Relaxed structures from a DFT study of Ru substituting for Al at the Σ5 (310)[001] symmetric tilt grain boundary in θ-CuAl2

They can include metastable forms and reference structures, such as a clean host or a free molecule. Learned potentials proposed many of the starting structures, and made any amorphous part.

A periodic cell (Al111Cu56Ru), relaxed in r2SCAN with the first 28 atoms held:
168
Lattice="9.5995 0 0 -2.3999 9.4891 0 0 0 26.7024" pbc="T T T"
Cu 1.197 1.057 0
Cu 3.603 1.057 0
Cu 5.996 1.057 0
Cu 8.403 1.057 0
Al 0 3.394 0
Al 4.8 3.394 0
Al 2.4 5.23 0
Al 7.2 5.23 0
Al 0 6.384 0
Al 4.8 6.384 0
Al 2.4 8.301 0
Al 7.2 8.301 0
Al 0 8.804 1.514
Al 4.8 8.804 1.514
Al 2.4 2.554 1.641
Al 7.2 2.554 1.641
Cu -1.173 4.744 1.987
Cu 1.174 4.744 1.987
Cu 3.627 4.744 1.987
Cu 5.973 4.744 1.987
Cu -1.173 4.744 24.716
Cu 1.174 4.744 24.716
Cu 3.627 4.744 24.716
Cu 5.973 4.744 24.716
Al 2.4 2.554 25.062
Al 7.2 2.554 25.062
Al 0 8.804 25.188
Al 4.8 8.804 25.188
Al 0.001 0.734 2.245
Al 4.801 0.733 2.247
Al 2.4 6.951 2.283
Al 7.195 6.952 2.278
Al -0.008 3.124 3.527
Al 4.794 3.119 3.525
Al -0.005 6.309 3.615
Al 4.797 6.312 3.623
Cu -1.202 8.57 3.789
Cu 1.191 8.572 3.791
Cu 3.599 8.573 3.798
Cu 5.99 8.575 3.797
Al 2.392 1.32 4.086
Al 7.192 1.318 4.09
Al 2.394 4.516 4.219
Al 7.195 4.508 4.218
Al 2.388 6.944 5.391
Al 7.178 6.942 5.388
Al -0.005 0.607 5.473
Al 4.784 0.609 5.471
Cu 5.988 2.848 5.744
Cu 8.384 2.843 5.749
Cu 1.186 2.857 5.74
Cu 3.585 2.857 5.739
Al -0.022 5.1 6.009
Al 4.781 5.108 6.016
Al -0.017 8.29 6.045
Al 4.784 8.3 6.061
Al 2.376 1.21 7.27
Al 7.178 1.212 7.315
Al 2.377 4.42 7.381
Al 7.175 4.434 7.354
Cu -1.227 6.677 7.627
Cu 1.172 6.671 7.631
Cu 3.569 6.68 7.643
Cu 5.977 6.681 7.643
Al 2.376 8.914 7.907
Al 7.17 8.913 7.904
Al -0.016 2.576 7.981
Al 4.778 2.571 7.975
Al -0.027 5.028 9.145
Al 4.762 5.02 9.139
Al -0.032 8.229 9.274
Al 4.777 8.21 9.293
Cu 1.187 0.96 9.506
Cu 3.559 0.973 9.501
Cu 5.974 0.943 9.577
Cu 8.367 0.939 9.576
Al 7.167 3.172 9.737
Al 2.372 3.168 9.808
Al 2.352 6.508 9.886
Al 7.183 6.463 9.888
Al 0.048 2.498 11.107
Al 4.693 2.513 11.122
Al -2.221 8.905 11.174
Al 2.149 8.924 11.174
Cu 5.996 4.727 11.341
Cu 8.341 4.711 11.345
Cu 3.545 4.824 11.334
Cu 1.176 4.804 11.352
Al -0.059 6.955 11.702
Al 4.798 6.963 11.707
Al 7.165 0.633 11.839
Ru 2.372 0.976 12.077
Al 2.381 3.197 13.109
Al -0.069 4.237 13.348
Al 4.776 4.346 13.342
Al 2.36 6.086 13.35
Al 7.165 6.061 13.348
Cu 3.557 8.426 13.347
Al 0.056 1.133 13.359
Al 4.674 1.133 13.365
Al 7.118 3.046 13.391
Cu -1.237 8.331 13.412
Cu 1.161 8.331 13.405
Cu 5.971 8.431 13.356
Al 2.363 0.604 14.794
Al 7.164 0.683 14.865
Al -0.025 6.881 15.046
Al 4.755 6.919 14.979
Cu 1.192 4.68 15.313
Cu 3.53 4.695 15.324
Cu 8.331 4.721 15.346
Cu 5.988 4.737 15.352
Al -0.085 2.504 15.617
Al 4.814 2.518 15.604
Al 2.378 8.738 15.608
Al 7.146 8.747 15.607
Al 2.357 6.334 16.854
Al 7.175 6.358 16.873
Al 2.361 3.154 16.953
Al 7.163 3.154 16.965
Cu 1.175 0.906 17.099
Cu 3.559 0.908 17.093
Cu 5.97 0.899 17.16
Cu 8.358 0.898 17.165
Al -0.03 8.159 17.449
Al 4.767 8.157 17.424
Al -0.033 4.969 17.561
Al 4.759 4.975 17.558
Al -0.02 2.53 18.722
Al 4.773 2.529 18.721
Al 2.362 8.869 18.807
Al 7.171 8.869 18.806
Cu -1.229 6.63 19.096
Cu 1.171 6.623 19.086
Cu 3.57 6.636 19.075
Cu 5.971 6.633 19.083
Al 2.379 4.381 19.337
Al 2.375 1.184 19.377
Al 7.174 1.177 19.408
Al 7.178 4.388 19.351
Al -0.014 8.277 20.635
Al 4.785 8.271 20.645
Al -0.02 5.06 20.706
Al 4.771 5.06 20.698
Cu 1.186 2.813 20.958
Cu 3.584 2.808 20.955
Cu 5.987 2.818 20.967
Cu 8.383 2.814 20.964
Al -0.012 0.581 21.232
Al 4.792 0.582 21.23
Al 2.383 6.92 21.319
Al 7.18 6.923 21.324
Al 2.396 4.482 22.481
Al 7.195 4.484 22.486
Al 2.389 1.3 22.624
Al 7.188 1.299 22.628
Cu -1.2 8.555 22.904
Cu 1.19 8.556 22.907
Cu 3.599 8.553 22.908
Cu 5.989 8.556 22.913
Al 0 6.297 23.083
Al 4.797 6.297 23.079
Al -0.008 3.113 23.18
Al 4.792 3.113 23.179
Al 2.397 6.947 24.428
Al 7.197 6.947 24.43
Al -0.001 0.723 24.454
Al 4.8 0.724 24.452

A periodic cell (Al111Cu56Ru), relaxed in r2SCAN with the first 28 atoms held:
168
Lattice="9.5995 0 0 -2.3999 9.4891 0 0 0 26.7024" pbc="T T T"
Cu 1.197 1.057 0
Cu 3.603 1.057 0
Cu 5.996 1.057 0
Cu 8.403 1.057 0
Al 0 3.394 0
Al 4.8 3.394 0
Al 2.4 5.23 0
Al 7.2 5.23 0
Al 0 6.384 0
Al 4.8 6.384 0
Al 2.4 8.301 0
Al 7.2 8.301 0
Al 0 8.804 1.514
Al 4.8 8.804 1.514
Al 2.4 2.554 1.641
Al 7.2 2.554 1.641
Cu -1.173 4.744 1.987
Cu 1.174 4.744 1.987
Cu 3.627 4.744 1.987
Cu 5.973 4.744 1.987
Cu -1.173 4.744 24.716
Cu 1.174 4.744 24.716
Cu 3.627 4.744 24.716
Cu 5.973 4.744 24.716
Al 2.4 2.554 25.062
Al 7.2 2.554 25.062
Al 0 8.804 25.188
Al 4.8 8.804 25.188
Al 0.002 0.735 2.247
Al 4.8 0.734 2.248
Al 2.398 6.947 2.272
Al 7.194 6.951 2.275
Al -0.008 3.115 3.53
Al 4.793 3.119 3.535
Al -0.003 6.309 3.605
Al 4.796 6.3 3.621
Cu -1.2 8.566 3.792
Cu 1.19 8.564 3.785
Cu 3.6 8.559 3.786
Cu 5.99 8.565 3.794
Al 2.393 1.315 4.082
Al 7.195 1.315 4.084
Al 2.395 4.49 4.22
Al 7.194 4.496 4.223
Al 4.79 0.599 5.448
Al 2.384 6.928 5.377
Al 7.184 6.94 5.383
Al -0.01 0.607 5.458
Cu 1.194 2.841 5.748
Cu 3.587 2.833 5.759
Cu 5.984 2.838 5.76
Cu 8.379 2.84 5.753
Al -0.02 5.075 6.002
Al 4.779 5.07 6.016
Al -0.011 8.276 6.054
Al 4.78 8.278 6.053
Al 2.38 1.195 7.292
Al 7.179 1.194 7.295
Al 2.385 4.35 7.455
Al 7.169 4.355 7.461
Cu -1.229 6.64 7.612
Cu 1.176 6.621 7.611
Cu 3.577 6.626 7.616
Cu 5.973 6.642 7.618
Al 2.374 8.857 7.838
Al 7.177 8.886 7.868
Al 4.779 2.534 8.03
Al -0.019 2.558 7.971
Al -0.031 4.979 9.14
Al 4.773 4.988 9.176
Al 4.773 8.184 9.247
Al -0.029 8.165 9.258
Cu 1.177 0.927 9.527
Cu 3.578 0.854 9.498
Cu 5.972 0.863 9.502
Cu 8.37 0.937 9.53
Al 2.357 6.433 9.833
Al 7.185 6.394 9.825
Al 2.565 3.114 9.912
Al 6.982 3.119 9.914
Al -0.027 2.583 10.986
Al 7.169 8.797 11.085
Al 2.379 8.854 11.148
Ru 4.762 2.459 11.333
Cu 1.191 4.78 11.36
Cu 8.353 4.769 11.365
Cu 3.548 4.896 11.363
Cu 5.993 4.88 11.37
Al -0.026 6.949 11.719
Al 4.777 7.02 11.737
Al 2.443 0.688 11.764
Al 7.109 0.704 11.776
Al 2.47 3.094 13.005
Al 7.071 3.105 13.035
Al -0.004 1.241 13.307
Al -0.025 4.113 13.342
Al 4.765 4.255 13.311
Cu -1.227 8.476 13.327
Cu 5.977 8.509 13.347
Al 4.766 1.188 13.384
Al 2.377 6.092 13.377
Al 7.167 6.104 13.364
Cu 1.176 8.415 13.362
Cu 3.576 8.445 13.389
Al 2.392 0.757 14.845
Al 7.159 0.784 14.843
Al -0.036 6.94 14.969
Al 4.784 6.942 14.982
Cu 3.541 4.73 15.316
Cu 5.998 4.741 15.306
Cu 1.185 4.752 15.335
Cu 8.355 4.765 15.324
Al -0.03 2.541 15.633
Al 2.371 8.78 15.606
Al 7.171 8.815 15.57
Al 4.773 2.544 15.651
Al 2.382 6.372 16.85
Al 7.162 6.4 16.833
Al 2.367 3.193 16.963
Al 7.175 3.206 16.961
Cu 1.181 0.937 17.13
Cu 8.363 0.942 17.133
Cu 3.569 0.927 17.159
Cu 5.977 0.931 17.158
Al -0.023 8.189 17.415
Al 4.771 8.191 17.415
Al 4.777 5 17.543
Al -0.037 5.008 17.562
Al -0.019 2.56 18.728
Al 4.783 2.566 18.727
Al 2.374 8.898 18.823
Al 7.171 8.908 18.809
Cu -1.224 6.675 19.072
Cu 1.174 6.663 19.074
Cu 3.578 6.66 19.074
Cu 5.975 6.663 19.068
Al 2.384 4.414 19.343
Al 7.184 4.421 19.345
Al 2.379 1.208 19.401
Al 7.183 1.208 19.403
Al -0.012 8.296 20.646
Al 4.788 8.293 20.641
Al -0.02 5.087 20.688
Al 4.783 5.089 20.695
Cu 1.192 2.84 20.966
Cu 3.589 2.837 20.962
Cu 5.991 2.843 20.964
Cu 8.387 2.839 20.962
Al -0.007 0.601 21.232
Al 4.796 0.601 21.241
Al 2.385 6.942 21.314
Al 7.184 6.939 21.311
Al 2.397 4.503 22.483
Al 7.198 4.506 22.484
Al 2.395 1.31 22.62
Al 7.194 1.312 22.622
Cu -1.198 8.564 22.907
Cu 1.193 8.565 22.912
Cu 3.604 8.564 22.909
Cu 5.994 8.567 22.91
Al 0.002 6.303 23.079
Al 4.801 6.306 23.085
Al -0.005 3.122 23.178
Al 4.795 3.122 23.179
Al 7.2 6.949 24.427
Al 2.4 6.95 24.429
Al 0.004 0.731 24.455
Al 4.8 0.731 24.453

A periodic cell (Al111Cu56Ru), relaxed in r2SCAN with the first 28 atoms held:
168
Lattice="9.5995 0 0 -2.3999 9.4891 0 0 0 26.7024" pbc="T T T"
Cu 1.197 1.057 0
Cu 3.603 1.057 0
Cu 5.996 1.057 0
Cu 8.403 1.057 0
Al 0 3.394 0
Al 4.8 3.394 0
Al 2.4 5.23 0
Al 7.2 5.23 0
Al 0 6.384 0
Al 4.8 6.384 0
Al 2.4 8.301 0
Al 7.2 8.301 0
Al 0 8.804 1.514
Al 4.8 8.804 1.514
Al 2.4 2.554 1.641
Al 7.2 2.554 1.641
Cu -1.173 4.744 1.987
Cu 1.174 4.744 1.987
Cu 3.627 4.744 1.987
Cu 5.973 4.744 1.987
Cu -1.173 4.744 24.716
Cu 1.174 4.744 24.716
Cu 3.627 4.744 24.716
Cu 5.973 4.744 24.716
Al 2.4 2.554 25.062
Al 7.2 2.554 25.062
Al 0 8.804 25.188
Al 4.8 8.804 25.188
Al 0.003 0.728 2.247
Al 4.797 0.726 2.248
Al 7.196 6.949 2.275
Al 2.4 6.952 2.275
Al -0.001 3.115 3.52
Al 4.795 3.116 3.523
Al -0.001 6.3 3.626
Al 4.797 6.301 3.622
Cu -1.2 8.561 3.792
Cu 1.192 8.562 3.796
Cu 3.6 8.561 3.799
Cu 5.99 8.562 3.795
Al 2.399 1.307 4.08
Al 7.195 1.307 4.081
Al 2.399 4.5 4.219
Al 7.196 4.5 4.219
Al 2.385 6.932 5.392
Al 7.184 6.938 5.39
Al -0.007 0.596 5.464
Al 4.791 0.593 5.476
Cu 1.193 2.833 5.734
Cu 3.591 2.832 5.744
Cu 5.991 2.834 5.741
Cu 8.389 2.83 5.734
Al -0.015 5.081 6.016
Al 4.783 5.083 6.014
Al -0.014 8.29 6.058
Al 4.784 8.287 6.062
Al 2.388 1.202 7.304
Al 7.181 1.201 7.305
Al 2.377 4.416 7.346
Al 7.186 4.413 7.349
Cu -1.222 6.662 7.629
Cu 1.178 6.663 7.634
Cu 3.577 6.657 7.635
Cu 5.974 6.651 7.631
Al 2.376 8.899 7.905
Al 7.176 8.888 7.88
Al -0.017 2.552 7.97
Al 4.787 2.553 7.985
Al -0.025 4.998 9.141
Al 4.77 4.999 9.17
Al -0.025 8.177 9.287
Al 4.774 8.181 9.285
Cu 1.174 0.916 9.548
Cu 8.379 0.919 9.548
Cu 3.566 0.933 9.582
Cu 5.984 0.933 9.579
Al 2.367 3.192 9.725
Al 7.186 3.192 9.72
Al 7.163 6.35 9.856
Al 2.387 6.368 9.868
Al 4.775 2.574 11.025
Al -0.028 2.523 11.094
Al 7.175 8.727 11.091
Al 2.371 8.765 11.104
Cu 1.201 4.723 11.361
Cu 3.551 4.746 11.403
Cu 5.994 4.744 11.398
Cu 8.347 4.719 11.361
Al -0.024 6.901 11.726
Al 4.772 6.897 11.728
Al 2.323 0.599 11.819
Al 7.225 0.579 11.808
Al 7.18 3.075 13.345
Al 4.778 1.121 13.351
Al -0.027 1.163 13.353
Al 2.377 3.089 13.373
Ru 4.78 3.523 13.351
Al -0.025 4.257 13.354
Al 2.423 6.05 13.351
Al 7.116 6.025 13.352
Cu -1.242 8.377 13.354
Cu 1.173 8.414 13.353
Cu 3.572 8.407 13.353
Cu 5.987 8.373 13.351
Al 2.32 0.6 14.889
Al 7.222 0.579 14.896
Al -0.024 6.901 14.981
Al 4.773 6.897 14.975
Cu 1.199 4.724 15.346
Cu 3.551 4.75 15.3
Cu 5.992 4.742 15.305
Cu 8.345 4.719 15.347
Al -0.029 2.522 15.614
Al 7.172 8.733 15.613
Al 2.365 8.768 15.601
Al 4.768 2.574 15.677
Al 2.382 6.368 16.838
Al 7.162 6.352 16.849
Al 2.362 3.188 16.978
Al 7.181 3.191 16.988
Cu 3.562 0.933 17.125
Cu 5.979 0.934 17.123
Cu 1.169 0.916 17.156
Cu 8.373 0.919 17.16
Al -0.026 8.179 17.421
Al 4.775 8.183 17.419
Al 4.769 4.996 17.536
Al -0.027 4.997 17.566
Al -0.023 2.551 18.734
Al 4.785 2.552 18.72
Al 2.373 8.898 18.8
Al 7.173 8.888 18.826
Cu -1.223 6.662 19.077
Cu 1.177 6.662 19.071
Cu 3.576 6.656 19.068
Cu 5.973 6.65 19.073
Al 2.381 1.2 19.4
Al 7.175 1.197 19.401
Al 2.378 4.414 19.354
Al 7.187 4.414 19.358
Al -0.013 8.291 20.645
Al 4.785 8.285 20.642
Al -0.018 5.08 20.688
Al 4.779 5.083 20.692
Cu 1.191 2.834 20.969
Cu 3.588 2.83 20.959
Cu 5.988 2.834 20.964
Cu 8.386 2.83 20.97
Al -0.008 0.595 21.24
Al 4.795 0.591 21.226
Al 2.384 6.931 21.312
Al 7.184 6.938 21.314
Al 2.397 4.5 22.485
Al 7.197 4.501 22.485
Al 2.394 1.305 22.62
Al 7.19 1.305 22.624
Cu -1.197 8.559 22.909
Cu 1.194 8.563 22.908
Cu 3.601 8.559 22.904
Cu 5.992 8.562 22.912
Al 0.001 6.301 23.079
Al 4.801 6.301 23.08
Al -0.006 3.119 23.183
Al 4.795 3.119 23.18
Al 2.4 6.948 24.428
Al 7.198 6.947 24.428
Al 0.004 0.729 24.454
Al 4.802 0.727 24.454

A periodic cell (Al111Cu56Ru), relaxed in r2SCAN with the first 28 atoms held:
168
Lattice="9.5995 0 0 -2.3999 9.4891 0 0 0 26.7024" pbc="T T T"
Cu 1.197 1.057 0
Cu 3.603 1.057 0
Cu 5.996 1.057 0
Cu 8.403 1.057 0
Al 0 3.394 0
Al 4.8 3.394 0
Al 2.4 5.23 0
Al 7.2 5.23 0
Al 0 6.384 0
Al 4.8 6.384 0
Al 2.4 8.301 0
Al 7.2 8.301 0
Al 0 8.804 1.514
Al 4.8 8.804 1.514
Al 2.4 2.554 1.641
Al 7.2 2.554 1.641
Cu -1.173 4.744 1.987
Cu 1.174 4.744 1.987
Cu 3.627 4.744 1.987
Cu 5.973 4.744 1.987
Cu -1.173 4.744 24.716
Cu 1.174 4.744 24.716
Cu 3.627 4.744 24.716
Cu 5.973 4.744 24.716
Al 2.4 2.554 25.062
Al 7.2 2.554 25.062
Al 0 8.804 25.188
Al 4.8 8.804 25.188
Al -0.001 0.73 2.246
Al 4.802 0.737 2.249
Al 2.401 6.949 2.28
Al 7.197 6.944 2.282
Al -0.006 3.112 3.514
Al 4.794 3.122 3.526
Al 0 6.3 3.628
Al 4.799 6.302 3.629
Cu -1.196 8.564 3.785
Cu 1.19 8.569 3.785
Cu 3.602 8.563 3.797
Cu 5.993 8.563 3.795
Al 2.396 1.313 4.086
Al 7.194 1.321 4.074
Al 2.393 4.5 4.216
Al 7.198 4.5 4.213
Al -0.003 0.616 5.434
Al 4.787 0.615 5.441
Al 2.368 6.939 5.378
Al 7.206 6.933 5.379
Cu 1.189 2.847 5.741
Cu 5.989 2.848 5.748
Cu 8.391 2.847 5.741
Cu 3.582 2.847 5.751
Al -0.012 5.093 6.033
Al 4.782 5.076 6.032
Al 4.79 8.293 6.048
Al -0.014 8.268 6.058
Al 2.384 1.194 7.308
Al 7.176 1.225 7.284
Al 2.387 4.405 7.383
Al 7.176 4.42 7.367
Cu 3.567 6.651 7.608
Cu 5.987 6.654 7.612
Cu 1.184 6.643 7.664
Cu -1.225 6.652 7.665
Al 2.318 8.916 7.827
Al 7.235 8.918 7.814
Al 0.001 2.562 7.975
Al 4.76 2.569 7.993
Al 4.774 8.385 8.959
Al -0.023 4.966 9.18
Al 4.77 4.981 9.212
Al -0.022 8.133 9.316
Cu 5.953 0.964 9.532
Cu 8.384 0.965 9.522
Cu 1.183 0.855 9.58
Cu 3.574 0.867 9.586
Al 2.393 3.124 9.777
Al 7.159 3.169 9.75
Al 7.142 6.249 9.899
Al 2.398 6.264 9.902
Al -0.025 2.447 11.047
Ru 4.777 7.053 10.964
Al 2.41 8.645 11.091
Al 7.132 8.641 11.092
Al 4.776 2.466 11.155
Cu 1.181 4.629 11.41
Cu 3.547 4.624 11.445
Cu 8.363 4.624 11.412
Cu 5.998 4.604 11.46
Al 7.166 0.342 11.737
Al -0.028 6.843 11.699
Al 2.384 0.65 11.875
Al 4.772 5.767 13.181
Al -0.141 1.033 13.323
Al 4.861 0.989 13.326
Al 2.128 5.986 13.342
Al 7.414 5.988 13.35
Cu 3.582 8.159 13.345
Cu 5.965 8.171 13.34
Cu 1.17 8.346 13.349
Al 6.814 3.14 13.391
Al 2.733 3.151 13.37
Al -0.038 3.81 13.362
Cu -1.228 8.375 13.35
Al 7.165 0.57 14.838
Al 2.384 0.672 14.81
Al -0.029 6.879 15.038
Cu 3.572 4.75 15.219
Cu 5.969 4.76 15.23
Cu 1.19 4.658 15.304
Cu 8.353 4.67 15.314
Al 4.776 7.061 15.387
Al 4.775 2.527 15.505
Al 2.35 8.715 15.593
Al 7.195 8.722 15.593
Al -0.034 2.461 15.65
Al 2.403 3.17 16.917
Al 7.141 3.176 16.922
Al 2.36 6.302 16.859
Al 7.19 6.307 16.86
Cu 1.194 0.899 17.126
Cu 3.574 0.919 17.105
Cu 5.967 0.932 17.104
Cu 8.372 0.913 17.136
Al -0.018 8.162 17.425
Al -0.027 4.944 17.549
Al 4.77 4.976 17.526
Al 4.773 8.288 17.668
Al -0.009 2.529 18.729
Al 4.786 2.547 18.701
Al 2.341 8.891 18.813
Al 7.21 8.881 18.83
Cu -1.218 6.633 19.073
Cu 1.177 6.631 19.07
Cu 3.574 6.628 19.1
Cu 5.985 6.623 19.099
Al 2.387 4.386 19.327
Al 7.186 4.38 19.326
Al 2.392 1.189 19.387
Al 7.177 1.199 19.395
Al -0.012 8.281 20.639
Al -0.015 5.062 20.691
Al 4.782 5.06 20.701
Al 4.791 8.28 20.654
Cu 1.197 2.824 20.962
Cu 3.591 2.819 20.952
Cu 5.992 2.823 20.957
Cu 8.392 2.819 20.962
Al -0.001 0.587 21.239
Al 4.792 0.583 21.229
Al 2.381 6.928 21.321
Al 7.195 6.93 21.322
Al 2.398 4.488 22.483
Al 7.2 4.488 22.482
Al 2.398 1.302 22.621
Al 7.196 1.304 22.623
Cu -1.196 8.557 22.908
Cu 1.194 8.56 22.91
Cu 3.602 8.558 22.911
Cu 5.992 8.556 22.915
Al 0.002 6.297 23.076
Al 4.798 6.297 23.084
Al -0.002 3.114 23.181
Al 4.798 3.121 23.174
Al 2.395 6.945 24.428
Al 7.201 6.947 24.43
Al 0.001 0.722 24.455
Al 4.799 0.728 24.453

A periodic cell (Al111Cu56Ru), relaxed in r2SCAN with the first 28 atoms held:
168
Lattice="9.5995 0 0 -2.3999 9.4891 0 0 0 26.7024" pbc="T T T"
Cu 1.197 1.057 0
Cu 3.603 1.057 0
Cu 5.996 1.057 0
Cu 8.403 1.057 0
Al 0 3.394 0
Al 4.8 3.394 0
Al 2.4 5.23 0
Al 7.2 5.23 0
Al 0 6.384 0
Al 4.8 6.384 0
Al 2.4 8.301 0
Al 7.2 8.301 0
Al 0 8.804 1.514
Al 4.8 8.804 1.514
Al 2.4 2.554 1.641
Al 7.2 2.554 1.641
Cu -1.173 4.744 1.987
Cu 1.174 4.744 1.987
Cu 3.627 4.744 1.987
Cu 5.973 4.744 1.987
Cu -1.173 4.744 24.716
Cu 1.174 4.744 24.716
Cu 3.627 4.744 24.716
Cu 5.973 4.744 24.716
Al 2.4 2.554 25.062
Al 7.2 2.554 25.062
Al 0 8.804 25.188
Al 4.8 8.804 25.188
Al 0.002 0.729 2.246
Al 4.8 0.73 2.248
Al 2.399 6.949 2.276
Al 7.201 6.949 2.277
Al -0.001 3.117 3.523
Al 4.798 3.118 3.52
Al -0.001 6.302 3.623
Al 4.797 6.302 3.621
Cu -1.198 8.562 3.792
Cu 1.193 8.563 3.792
Cu 3.601 8.562 3.793
Cu 5.992 8.563 3.794
Al 2.395 1.309 4.082
Al 7.199 1.307 4.082
Al 2.397 4.501 4.219
Al 7.198 4.499 4.22
Al 2.389 6.938 5.39
Al 7.189 6.931 5.387
Al -0.003 0.594 5.467
Al 4.795 0.597 5.464
Cu 1.195 2.836 5.74
Cu 3.595 2.832 5.732
Cu 5.997 2.83 5.739
Cu 8.392 2.829 5.744
Al -0.008 5.079 6.013
Al 4.796 5.079 6.009
Al -0.013 8.273 6.054
Al 4.793 8.284 6.059
Al 2.375 1.191 7.286
Al 7.178 1.19 7.306
Al 2.396 4.412 7.349
Al 7.187 4.399 7.369
Cu -1.218 6.647 7.629
Cu 5.985 6.647 7.63
Cu 1.184 6.653 7.644
Cu 3.583 6.658 7.629
Al 2.378 8.89 7.889
Al 7.176 8.888 7.888
Al -0.018 2.539 7.98
Al 4.78 2.545 7.974
Al -0.021 4.979 9.149
Al 4.77 4.984 9.153
Al -0.023 8.173 9.288
Al 4.774 8.185 9.269
Cu 3.554 0.916 9.529
Cu 1.168 0.9 9.569
Cu 5.969 0.919 9.563
Cu 8.356 0.92 9.572
Al 2.39 3.169 9.716
Al 7.139 3.157 9.763
Al 7.162 6.33 9.857
Al 2.382 6.414 9.882
Al 4.727 2.446 11.147
Al -0.017 2.499 11.093
Al 7.109 8.728 11.104
Al 2.32 8.849 11.18
Cu 3.551 4.739 11.349
Cu 1.205 4.689 11.354
Cu 5.974 4.698 11.402
Cu 8.33 4.683 11.375
Al -0.083 6.868 11.7
Al 4.725 6.918 11.69
Al 2.316 0.589 11.848
Al 7.067 0.668 11.884
Ru 4.279 1.288 13.349
Al -0.142 1.117 13.353
Al 2.328 3.015 13.364
Al 7.182 3.093 13.354
Al 4.716 4.007 13.352
Al -0.013 4.263 13.353
Al 2.382 5.998 13.352
Al 7.098 6.046 13.352
Cu 1.101 8.258 13.353
Cu -1.314 8.361 13.352
Cu 3.49 8.39 13.356
Cu 5.895 8.373 13.352
Al 7.067 0.663 14.825
Al 2.317 0.583 14.859
Al -0.088 6.869 15.005
Al 4.725 6.916 15.016
Cu 5.971 4.695 15.304
Cu 8.327 4.683 15.328
Cu 1.202 4.69 15.353
Cu 3.547 4.742 15.354
Al 2.314 8.848 15.53
Al 4.719 2.445 15.557
Al -0.018 2.5 15.611
Al 7.11 8.725 15.601
Al 7.16 6.328 16.85
Al 2.376 6.411 16.826
Al 7.131 3.156 16.945
Al 2.382 3.165 16.987
Cu 1.163 0.898 17.134
Cu 5.964 0.917 17.142
Cu 8.351 0.919 17.131
Cu 3.549 0.914 17.175
Al -0.024 8.171 17.416
Al 4.773 8.184 17.436
Al -0.026 4.981 17.557
Al 4.766 4.982 17.552
Al -0.02 2.539 18.721
Al 4.777 2.545 18.728
Al 2.37 8.887 18.815
Al 7.169 8.886 18.817
Cu -1.221 6.648 19.076
Cu 1.181 6.65 19.062
Cu 5.981 6.644 19.075
Cu 3.58 6.657 19.077
Al 7.187 4.4 19.338
Al 2.371 1.188 19.417
Al 7.173 1.188 19.398
Al 2.394 4.41 19.355
Al -0.013 8.273 20.648
Al 4.792 8.282 20.646
Al -0.014 5.078 20.691
Al 4.79 5.078 20.697
Cu 1.193 2.834 20.963
Cu 3.592 2.828 20.969
Cu 5.995 2.83 20.965
Cu 8.389 2.827 20.959
Al -0.004 0.593 21.236
Al 4.796 0.594 21.239
Al 2.386 6.934 21.314
Al 7.185 6.927 21.317
Al 2.397 4.498 22.483
Al 7.198 4.497 22.483
Al 2.392 1.306 22.621
Al 7.195 1.306 22.623
Cu -1.198 8.56 22.91
Cu 1.193 8.561 22.913
Cu 3.602 8.56 22.91
Cu 5.993 8.562 22.911
Al 0.001 6.3 23.078
Al 4.801 6.301 23.079
Al -0.003 3.12 23.179
Al 4.797 3.12 23.181
Al 2.4 6.947 24.426
Al 7.199 6.947 24.427
Al 0.001 0.729 24.455
Al 4.802 0.727 24.454
